Relaxed crystal structures

MgB2O4 (Ama2), relaxed in r2SCAN:
{"group": "Ama2", "cell": {"a": 7.148, "b": 7.625, "c": 4.126}, "sites": [["Mg", "4b", 0.25, 0.0333, 0.919], ["B", "8c", 0.0578, 0.3375, 0.9198], ["O", "8c", 0.0658, 0.1924, 0.148], ["O", "4a", 0, 0, 0.5968], ["O", "4b", 0.25, 0.3552, 0.7792]]}

MgB2O4 (Pc), relaxed in r2SCAN:
{"group": "Pn", "cell": {"a": 4.353, "b": 4.416, "c": 6.062, "beta": 90.53}, "sites": [["Mg", "2a", 0.49, 0.2139, 0.125], ["B", "2a", 0.0131, 0.8012, 0.1265], ["B", "2a", 0.5121, 0.6928, 0.8769], ["O", "2a", 0.3468, 0.7806, 0.0779], ["O", "2a", 0.8426, 0.7221, 0.9263], ["O", "2a", 0.9393, 0.1257, 0.1788], ["O", "2a", 0.4353, 0.3767, 0.8235]]}

MgB2O4 (C2221), relaxed in r2SCAN:
{"group": "C222_1", "cell": {"a": 6.311, "b": 6.031, "c": 6.111}, "sites": [["Mg", "4a", 0.7184, 0, 0], ["B", "4a", 0.3041, 0, 0], ["B", "4b", 0, 0.8158, 0.25], ["O", "8c", 0.185, 0.9551, 0.1985], ["O", "8c", 0.4517, 0.19, 0.0494]]}

MgB2O4 (I-4), relaxed in PBE:
{"group": "I-4", "cell": {"a": 4.3, "c": 6.432}, "sites": [["Mg", "2b", 0, 0, 0.5], ["B", "2a", 0, 0, 0], ["B", "2c", 0, 0.5, 0.25], ["O", "8g", 0.1486, 0.25, 0.1263]]}
